Relaxed structures from a DFT study of CoCp(CO)2 adsorbed on hydroxylated monoclinic ZrO2(-111), with 4.5 bridging OH per nm²

They can include metastable forms and reference structures, such as a clean host or a free molecule. Learned potentials proposed many of the starting structures, and made any amorphous part.

A slab (C7CoH17O80Zr36), relaxed in r2SCAN+rVV10 with the first 45 atoms held:
141
Lattice="11.9703 0 0 -4.9808 11.1149 0 0 0 31" pbc="T T F"
H 0.136 2.003 5.001
H 6.455 5.707 5.001
H 0.808 9.414 5
H 7.439 2.711 5.131
H 1.79 6.416 5.131
H -3.862 10.115 5.135
O -0.314 2.757 5.399
O 6.005 6.461 5.4
O 0.357 10.167 5.4
O 7.946 3.331 5.665
O 2.297 7.037 5.664
O -3.355 10.739 5.665
O 10.665 0.424 6.316
O 5.014 4.129 6.315
O -0.636 7.834 6.316
O 4.149 0.677 6.63
O 8.146 0.699 6.563
Zr 9.684 2.355 6.648
O -1.501 4.382 6.631
O 2.496 4.404 6.561
Zr 4.033 6.059 6.648
O -3.155 8.109 6.562
O 4.819 8.087 6.63
Zr -1.617 9.764 6.647
Zr 3.741 2.632 7.046
Zr -1.91 6.337 7.046
Zr 4.411 10.042 7.046
Zr 6.226 0.108 7.101
Zr 0.575 3.813 7.1
Zr 6.894 7.518 7.101
O 1.75 2.014 7.175
O 8.07 5.719 7.178
O 2.42 9.424 7.178
Zr 0.501 0.4 7.405
Zr 6.821 4.106 7.405
Zr 1.17 7.811 7.405
O 5.89 2.14 7.743
O 0.24 5.845 7.743
O 6.559 9.55 7.743
O -0.659 2.231 8.026
O 5.661 5.936 8.027
O 0.011 9.641 8.027
O 8.57 3.07 8.241
O 2.919 6.775 8.241
O -2.731 10.48 8.24
O 3.799 3.013 8.987
O -1.853 6.722 8.983
O 4.466 10.42 8.994
O 6.689 0.196 9.321
O 1.034 3.897 9.312
O 7.352 7.611 9.321
O 0.243 0.316 9.544
O 6.559 4.017 9.547
O 0.912 7.726 9.546
Zr 5.566 2.029 9.847
Zr -0.09 5.734 9.839
Zr 6.226 9.446 9.852
O 4.247 0.464 10.008
O -1.407 4.168 10.006
O 4.917 7.875 10.021
Zr -0.285 2.34 10.162
Zr 6.035 6.048 10.178
Zr 0.39 9.75 10.169
Zr 8.616 3.553 10.261
Zr 2.97 7.262 10.266
Zr -2.678 10.965 10.257
O 9.74 1.727 10.413
O 4.092 5.43 10.419
O -1.558 9.136 10.42
Zr 8.43 0.16 10.6
Zr 2.777 3.865 10.578
Zr -2.879 7.571 10.579
O 1.78 1.875 10.879
O 8.093 5.58 10.875
O 2.453 9.285 10.888
O 7.302 1.989 11.122
O 1.651 5.696 11.098
O -3.999 9.412 11.117
O 4.539 2.882 11.442
O -1.124 6.574 11.428
O 5.227 10.312 11.46
O -0.225 2.832 12.185
O 6.083 6.525 12.213
O 0.446 10.255 12.186
O 8.99 3.654 12.393
O 3.357 7.355 12.403
O -2.312 11.073 12.396
O 8.1 0.049 12.707
O 2.449 3.759 12.685
O -3.209 7.457 12.678
Zr 1.53 1.785 13.006
Zr 7.846 5.482 13.013
Zr 2.196 9.183 13.022
O 0.926 7.586 13.19
O 0.283 0.191 13.327
O 6.591 3.868 13.263
Zr 2.108 5.793 13.312
Zr -3.53 9.494 13.324
Zr 7.762 2.076 13.351
Zr 4.6 3.261 13.382
Zr -1.054 6.967 13.361
Zr 5.278 10.668 13.413
O 9.849 1.526 13.808
Zr -1.36 3.549 13.769
O 4.184 5.218 13.837
Zr 4.969 7.23 13.832
O -1.47 8.918 13.782
Zr -0.672 10.951 13.78
O 5.832 1.486 13.863
O 0.19 5.205 13.865
O 6.521 8.895 13.854
O 3.317 1.764 14.116
O -2.325 5.471 14.107
O 3.989 9.163 14.108
O 6.748 6.226 14.745
O 1.03 9.933 14.746
O 0.424 2.638 14.754
O 8.673 3.164 15.042
O 2.9 6.836 15.02
H 0.92 3.378 15.123
O -2.606 10.539 15.052
H 7.228 6.826 15.323
H 1.543 10.539 15.293
H 1.957 0.221 15.395
H 8.217 3.933 15.405
H 2.426 7.577 15.414
O 7.877 0.41 16.236
H 0.352 1.309 16.31
O 5.201 7.904 16.429
C 8.888 0.026 16.642
C 5.265 9.009 16.765
C 0.012 0.833 17.218
Co 5.395 10.624 17.301
H -3.809 10.059 17.357
H 10.367 2.237 17.849
C -4.562 10.714 17.772
C 10.926 1.332 18.038
C 6.633 10.472 18.966
C 10.725 0.435 19.14
H 6.707 9.599 19.596
H 9.994 0.545 19.926

A slab (C7CoH17O80Zr36), relaxed in r2SCAN+rVV10 with the first 45 atoms held:
141
Lattice="11.9703 0 0 -4.9808 11.1149 0 0 0 31" pbc="T T F"
H 0.136 2.003 5.001
H 6.455 5.707 5.001
H 0.808 9.414 5
H 7.439 2.711 5.131
H 1.79 6.416 5.131
H -3.862 10.115 5.135
O -0.314 2.757 5.399
O 6.005 6.461 5.4
O 0.357 10.167 5.4
O 7.946 3.331 5.665
O 2.297 7.037 5.664
O -3.355 10.739 5.665
O 10.665 0.424 6.316
O 5.014 4.129 6.315
O -0.636 7.834 6.316
O 4.149 0.677 6.63
O 8.146 0.699 6.563
Zr 9.684 2.355 6.648
O -1.501 4.382 6.631
O 2.496 4.404 6.561
Zr 4.033 6.059 6.648
O -3.155 8.109 6.562
O 4.819 8.087 6.63
Zr -1.617 9.764 6.647
Zr 3.741 2.632 7.046
Zr -1.91 6.337 7.046
Zr 4.411 10.042 7.046
Zr 6.226 0.108 7.101
Zr 0.575 3.813 7.1
Zr 6.894 7.518 7.101
O 1.75 2.014 7.175
O 8.07 5.719 7.178
O 2.42 9.424 7.178
Zr 0.501 0.4 7.405
Zr 6.821 4.106 7.405
Zr 1.17 7.811 7.405
O 5.89 2.14 7.743
O 0.24 5.845 7.743
O 6.559 9.55 7.743
O -0.659 2.231 8.026
O 5.661 5.936 8.027
O 0.011 9.641 8.027
O 8.57 3.07 8.241
O 2.919 6.775 8.241
O -2.731 10.48 8.24
O 3.799 3.013 8.987
O -1.853 6.722 8.983
O 4.466 10.42 8.994
O 6.69 0.195 9.321
O 1.034 3.897 9.312
O 7.352 7.611 9.321
O 0.243 0.316 9.544
O 6.559 4.017 9.547
O 0.912 7.727 9.546
Zr 5.566 2.029 9.847
Zr -0.09 5.734 9.839
Zr 6.227 9.446 9.851
O 4.247 0.464 10.007
O -1.407 4.168 10.006
O 4.917 7.875 10.021
Zr -0.285 2.34 10.163
Zr 6.035 6.048 10.178
Zr 0.391 9.75 10.169
Zr 8.616 3.553 10.26
Zr 2.97 7.262 10.266
Zr -2.678 10.966 10.257
O 9.741 1.726 10.413
O 4.092 5.43 10.42
O -1.558 9.136 10.42
Zr 8.43 0.16 10.599
Zr 2.777 3.864 10.578
Zr -2.879 7.571 10.578
O 1.78 1.875 10.879
O 8.093 5.58 10.875
O 2.453 9.284 10.888
O 7.303 1.989 11.121
O 1.651 5.696 11.098
O -3.999 9.412 11.117
O 4.539 2.881 11.442
O -1.124 6.573 11.428
O 5.226 10.311 11.459
O -0.224 2.832 12.186
O 6.083 6.526 12.213
O 0.446 10.255 12.187
O 8.992 3.654 12.393
O 3.357 7.354 12.403
O -2.31 11.073 12.395
O 8.1 0.049 12.706
O 2.45 3.759 12.685
O -3.208 7.457 12.678
Zr 1.531 1.785 13.006
Zr 7.848 5.482 13.012
Zr 2.197 9.182 13.022
O 0.924 7.586 13.189
O 0.283 0.191 13.322
Zr 7.763 2.076 13.35
O 6.591 3.868 13.259
Zr 2.107 5.793 13.312
Zr -3.53 9.494 13.322
Zr 4.6 3.262 13.382
Zr -1.054 6.968 13.361
Zr 5.278 10.667 13.412
O 9.85 1.524 13.808
Zr -1.36 3.548 13.77
O 4.184 5.219 13.839
Zr 4.97 7.228 13.832
O -1.47 8.919 13.787
Zr -0.671 10.952 13.78
O 5.833 1.487 13.864
O 0.189 5.205 13.865
O 6.523 8.895 13.855
O 3.318 1.764 14.115
O -2.325 5.471 14.107
O 3.99 9.162 14.108
O 6.751 6.223 14.743
O 1.034 9.935 14.747
O 0.424 2.634 14.757
O 8.671 3.163 15.04
O 2.893 6.835 15.019
O -2.609 10.546 15.049
H 0.921 3.374 15.126
H 7.231 6.822 15.323
H 1.548 10.54 15.295
H 1.954 0.232 15.384
H 8.216 3.931 15.404
H 2.418 7.575 15.414
O 7.904 0.396 16.256
H 0.303 1.367 16.372
O 5.192 7.88 16.418
C 8.913 0.009 16.662
C 5.265 8.981 16.765
H -3.773 10.085 17.243
C 0.003 0.834 17.265
Co 5.415 10.586 17.32
C -4.524 10.695 17.724
H 10.353 2.159 18.044
C 10.935 1.256 18.153
C 6.714 10.359 18.922
C 10.791 0.288 19.2
H 6.828 9.449 19.49
H 10.09 0.332 20.017

A slab (C7CoH17O80Zr36), relaxed in r2SCAN+rVV10 with the first 45 atoms held:
141
Lattice="11.9703 0 0 -4.9808 11.1149 0 0 0 31" pbc="T T F"
H 0.136 2.003 5.001
H 6.455 5.707 5.001
H 0.808 9.414 5
H 7.439 2.711 5.131
H 1.79 6.416 5.131
H -3.862 10.115 5.135
O -0.314 2.757 5.399
O 6.005 6.461 5.4
O 0.357 10.167 5.4
O 7.946 3.331 5.665
O 2.297 7.037 5.664
O -3.355 10.739 5.665
O 10.665 0.424 6.316
O 5.014 4.129 6.315
O -0.636 7.834 6.316
O 4.149 0.677 6.63
O 8.146 0.699 6.563
Zr 9.684 2.355 6.648
O -1.501 4.382 6.631
O 2.496 4.404 6.561
Zr 4.033 6.059 6.648
O -3.155 8.109 6.562
O 4.819 8.087 6.63
Zr -1.617 9.764 6.647
Zr 3.741 2.632 7.046
Zr -1.91 6.337 7.046
Zr 4.411 10.042 7.046
Zr 6.226 0.108 7.101
Zr 0.575 3.813 7.1
Zr 6.894 7.518 7.101
O 1.75 2.014 7.175
O 8.07 5.719 7.178
O 2.42 9.424 7.178
Zr 0.501 0.4 7.405
Zr 6.821 4.106 7.405
Zr 1.17 7.811 7.405
O 5.89 2.14 7.743
O 0.24 5.845 7.743
O 6.559 9.55 7.743
O -0.659 2.231 8.026
O 5.661 5.936 8.027
O 0.011 9.641 8.027
O 8.57 3.07 8.241
O 2.919 6.775 8.241
O -2.731 10.48 8.24
O 3.799 3.014 8.987
O -1.852 6.719 8.986
O 4.465 10.423 8.992
O 6.689 0.196 9.321
O 1.035 3.901 9.315
O 7.352 7.606 9.317
O 0.241 0.316 9.545
O 6.561 4.018 9.546
O 0.912 7.726 9.546
Zr 5.566 2.03 9.846
Zr -0.089 5.734 9.843
Zr 6.225 9.445 9.849
O 4.248 0.465 10.008
O -1.406 4.169 10.009
O 4.915 7.874 10.016
Zr -0.284 2.341 10.169
Zr 6.037 6.044 10.167
Zr 0.388 9.75 10.169
Zr 8.619 3.553 10.265
Zr 2.967 7.262 10.263
Zr -2.68 10.969 10.257
O 9.742 1.725 10.419
O 4.092 5.432 10.419
O -1.558 9.136 10.42
Zr 8.427 0.159 10.598
Zr 2.775 3.865 10.581
Zr -2.877 7.569 10.579
O 1.779 1.876 10.877
O 8.095 5.579 10.882
O 2.447 9.285 10.89
O 7.304 1.993 11.123
O 1.651 5.699 11.11
O -3.997 9.407 11.104
O 4.542 2.885 11.439
O -1.113 6.585 11.436
O 5.208 10.292 11.455
O -0.223 2.843 12.19
O 6.093 6.53 12.198
O 0.442 10.248 12.192
O 8.992 3.666 12.398
O 3.345 7.362 12.398
O -2.302 11.073 12.391
O 8.096 0.047 12.707
O 2.449 3.755 12.685
O -3.207 7.459 12.679
Zr 1.527 1.783 13.015
Zr 7.849 5.482 13.022
Zr 2.195 9.192 13.03
O 0.267 0.178 13.244
O 0.937 7.585 13.243
O 6.592 3.879 13.279
Zr 2.112 5.787 13.327
Zr -3.532 9.496 13.305
Zr 7.766 2.084 13.352
Zr 4.599 3.256 13.378
Zr -1.051 6.973 13.373
Zr 5.27 10.678 13.402
O 5.828 1.488 13.841
O 9.843 1.53 13.782
Zr -1.345 3.554 13.786
O 4.185 5.221 13.808
Zr 4.968 7.237 13.779
O -1.473 8.929 13.8
Zr -0.677 10.952 13.781
O 0.19 5.202 13.866
O 6.519 8.893 13.852
O 3.318 1.763 14.12
O -2.326 5.482 14.114
O 3.998 9.162 14.127
O 0.406 2.557 14.741
O 6.712 6.265 14.769
O 1.036 9.952 14.751
O 8.691 3.171 15.031
O 2.979 6.844 15.041
O -2.694 10.548 15.035
H 0.893 3.155 15.317
H 7.238 6.871 15.302
H 1.556 10.572 15.277
H 1.814 0.204 15.371
H 8.256 3.933 15.431
H 2.501 7.598 15.406
H 6.753 9.173 16.007
O 7.837 0.574 16.126
C 8.87 0.39 16.614
C 6.465 9.491 16.998
H 4.419 8.616 17.222
C 10.77 1.788 17.341
Co 10.356 0.118 17.395
O -0.947 2.908 17.353
C 5.22 9.208 17.641
H -3.805 10.759 17.652
C 7.193 10.338 17.859
C 5.215 9.829 18.934
C 6.421 10.543 19.06
H 4.413 9.791 19.653
H 11.695 0.043 19.896

A slab (C7CoH17O80Zr36), relaxed in r2SCAN+rVV10 with the first 45 atoms held:
141
Lattice="11.9703 0 0 -4.9808 11.1149 0 0 0 31" pbc="T T F"
H 0.136 2.003 5.001
H 6.455 5.707 5.001
H 0.808 9.414 5
H 7.439 2.711 5.131
H 1.79 6.416 5.131
H -3.862 10.115 5.135
O -0.314 2.757 5.399
O 6.005 6.461 5.4
O 0.357 10.167 5.4
O 7.946 3.331 5.665
O 2.297 7.037 5.664
O -3.355 10.739 5.665
O 10.665 0.424 6.316
O 5.014 4.129 6.315
O -0.636 7.834 6.316
O 4.149 0.677 6.63
O 8.146 0.699 6.563
Zr 9.684 2.355 6.648
O -1.501 4.382 6.631
O 2.496 4.404 6.561
Zr 4.033 6.059 6.648
O -3.155 8.109 6.562
O 4.819 8.087 6.63
Zr -1.617 9.764 6.647
Zr 3.741 2.632 7.046
Zr -1.91 6.337 7.046
Zr 4.411 10.042 7.046
Zr 6.226 0.108 7.101
Zr 0.575 3.813 7.1
Zr 6.894 7.518 7.101
O 1.75 2.014 7.175
O 8.07 5.719 7.178
O 2.42 9.424 7.178
Zr 0.501 0.4 7.405
Zr 6.821 4.106 7.405
Zr 1.17 7.811 7.405
O 5.89 2.14 7.743
O 0.24 5.845 7.743
O 6.559 9.55 7.743
O -0.659 2.231 8.026
O 5.661 5.936 8.027
O 0.011 9.641 8.027
O 8.57 3.07 8.241
O 2.919 6.775 8.241
O -2.731 10.48 8.24
O 3.8 3.013 8.987
O -1.853 6.725 8.982
O 4.467 10.42 8.993
O 6.689 0.195 9.321
O 1.034 3.896 9.31
O 7.352 7.612 9.321
O 0.243 0.316 9.544
O 6.559 4.017 9.547
O 0.912 7.727 9.547
Zr 5.566 2.03 9.847
Zr -0.09 5.734 9.838
Zr 6.228 9.445 9.851
O 4.247 0.464 10.008
O -1.407 4.167 10.004
O 4.917 7.875 10.02
Zr -0.285 2.34 10.161
Zr 6.035 6.049 10.18
Zr 0.391 9.75 10.171
Zr 8.617 3.554 10.259
Zr 2.969 7.262 10.267
Zr -2.677 10.966 10.259
O 9.742 1.726 10.414
O 4.094 5.429 10.421
O -1.557 9.137 10.423
Zr 8.43 0.158 10.596
Zr 2.777 3.865 10.576
Zr -2.879 7.572 10.578
O 1.779 1.876 10.878
O 8.094 5.58 10.873
O 2.454 9.284 10.888
O 7.304 1.989 11.118
O 1.651 5.694 11.093
O -3.998 9.414 11.119
O 4.539 2.879 11.441
O -1.129 6.571 11.426
O 5.226 10.309 11.458
O -0.224 2.835 12.185
O 6.084 6.533 12.215
O 0.449 10.26 12.192
O 8.997 3.653 12.394
O 3.358 7.351 12.404
O -2.31 11.077 12.398
O 8.104 0.049 12.702
O 2.455 3.762 12.682
O -3.208 7.459 12.678
Zr 1.536 1.79 13.008
Zr 7.851 5.484 13.01
Zr 2.199 9.18 13.024
O 6.592 3.871 13.24
O 0.92 7.586 13.168
O 0.281 0.194 13.325
Zr 7.764 2.078 13.338
Zr 2.101 5.792 13.31
Zr -3.529 9.498 13.326
Zr 4.604 3.268 13.381
Zr -1.058 6.97 13.357
Zr 5.271 10.663 13.41
O 9.85 1.522 13.822
Zr -1.349 3.554 13.765
O 4.184 5.222 13.85
Zr 4.971 7.225 13.839
O -1.472 8.923 13.779
Zr -0.669 10.957 13.784
O 5.84 1.496 13.873
O 0.181 5.209 13.851
O 6.524 8.904 13.869
O 3.324 1.769 14.115
O -2.326 5.467 14.108
O 3.989 9.156 14.106
O 0.423 2.631 14.74
O 6.759 6.215 14.735
O 1.036 9.928 14.736
O 2.862 6.834 15.02
O 8.644 3.146 15.053
O -2.594 10.55 15.054
H 0.93 3.296 15.216
H 7.231 6.789 15.344
H 1.995 0.233 15.426
H 8.178 3.912 15.409
H 2.374 7.566 15.413
H 1.498 10.407 15.433
H -0.072 0.674 15.706
O 5.197 7.774 16.401
C 11.587 0.562 16.731
C 5.156 8.848 16.833
H 9.967 2.071 16.885
O 2.245 10.621 17.318
C 10.588 1.326 17.365
Co 5.099 10.436 17.435
C 3.394 10.531 17.365
H -4.105 9.997 17.492
C 7.105 10.738 17.69
C 10.489 0.881 18.735
C 6.448 10.963 18.941
H 9.793 1.262 19.467
H 6.613 10.417 19.855
